Relaxed surfaces of Li4TaNb3O12 (R3)

Miller indices refer to the conventional cell with roughly a = 5.2 Å, c = 28.1 Å. A slab's termination, or an adsorbate's site, needn't be the most stable one. Unless it was free, the lattice is the bulk crystal's, which may come from another functional.

A (10-14) slab (12 Li, 9 Nb, 36 O and 3 Ta atoms), relaxed in r2SCAN with the first 20 atoms held:
60
Lattice="5.1368 0 0 0 10.9813 0 0 0 25.1585" pbc="T T F"
Li 2.568 2.408 11.194
Li 0 5.117 11.217
Li 2.568 7.86 11.219
Li 0 10.595 11.225
O 0.644 1.755 11.556
O 1.918 4.497 11.56
O 0.651 7.248 11.559
O 1.918 9.992 11.559
O 3.489 2.694 13.019
O 4.218 5.432 13.017
O 3.489 8.181 13.013
O 4.217 10.926 13.014
Nb 0 1.831 13.326
Ta 2.568 4.566 13.333
Nb 0 7.321 13.327
Nb 2.568 10.067 13.327
O 1.57 0.553 13.961
O 1.004 3.297 13.958
O 1.569 6.04 13.965
O 0.997 8.789 13.961
Li 4.83 0.184 7.647
Li 2.872 2.912 7.673
Li 4.838 5.644 7.676
Li 2.865 8.393 7.67
O 4.513 2.052 7.799
O 3.184 4.798 7.809
O 4.515 7.537 7.803
O 3.191 10.282 7.804
O 0.895 0.309 9.233
O 1.67 3.046 9.236
O 0.891 5.795 9.234
O 1.673 8.543 9.229
Ta 5.131 2.185 9.523
Nb 2.572 4.945 9.52
Nb 5.132 7.688 9.512
Nb 2.575 10.434 9.511
O 3.572 0.91 10.205
O 4.137 3.652 10.208
O 3.561 6.405 10.207
O 4.141 9.146 10.205
Li 0.042 4.796 14.904
Li 2.499 2.006 14.989
Li 2.509 7.516 14.953
Li 0.067 10.255 14.969
O 4.444 1.396 15.343
O 3.252 4.146 15.336
O 4.444 6.877 15.345
O 3.267 9.631 15.345
O 1.463 2.524 16.953
O 1.117 5.277 16.994
O 1.459 8.013 16.952
O 1.114 10.76 16.959
Nb 5.026 1.429 17.084
Nb 2.687 4.178 17.087
Ta 5.03 6.914 17.086
Nb 2.692 9.662 17.087
O 3.739 0.063 17.823
O 3.971 2.807 17.82
O 3.747 5.548 17.823
O 3.969 8.295 17.826

A (10-11) slab (12 Li, 9 Nb, 36 O and 3 Ta atoms), relaxed in r2SCAN with the first 23 atoms held:
60
Lattice="5.1368 0 0 -2.5684 9.3598 0 0 0 27.6771" pbc="T T F"
O 4.137 2.227 11.442
O 0.921 4.569 11.426
Li 2.568 0.711 11.842
O -1.924 9.327 11.913
O 3.565 4.748 12.539
Nb 0 6.172 12.468
O 1.648 7.085 12.525
Li 0 3.185 12.947
O 1.918 2.479 13.013
O 3.489 0.243 13.629
O -0.998 7.264 13.637
Nb 2.568 8.689 13.566
Li 2.568 5.697 14.046
O 0.651 5 14.113
O 1.004 0.42 14.732
Ta 2.568 1.834 14.666
O 4.218 2.753 14.723
Li 0 8.202 15.146
O 1.918 7.516 15.21
O 1.569 2.932 15.835
Nb 0 4.36 15.762
O 3.489 5.274 15.818
Li 0 1.416 16.235
O 2.197 4.225 7.284
Li 4.931 0.302 7.541
O 0.741 8.774 7.486
O -0.868 6.467 7.972
Nb 2.761 5.481 8.388
Li 2.776 2.631 8.462
O 4.495 1.828 8.599
Nb 0.048 8.09 8.95
O -1.64 8.999 9.122
O 1.456 6.536 9.226
O 3.367 4.321 9.774
Li 0.039 5.226 9.852
Ta -0.018 1.161 10.168
O 1.665 2.14 10.282
O 1.034 9.089 10.285
O -0.683 6.78 10.848
Li 2.537 7.634 10.786
Nb 2.561 3.585 11.431
O 3.19 0.702 16.339
Nb 2.623 6.917 16.812
O -0.897 7.824 16.86
O 1.021 5.407 16.954
Li 2.513 3.951 17.161
O -0.762 3.217 17.464
O 1.11 1.224 18.145
O 1.624 7.88 18.092
Nb 0.075 9.352 18.168
Li -0.004 6.606 18.295
O 3.387 5.706 18.461
Ta -0.068 2.485 18.978
O 3.799 1.077 19.282
O 1.537 3.616 19.293
O -0.681 8.268 19.409
Li 2.712 7.726 19.918
Nb 2.867 4.775 19.972
O -0.846 3.596 20.426
O 2.344 6.083 21.031
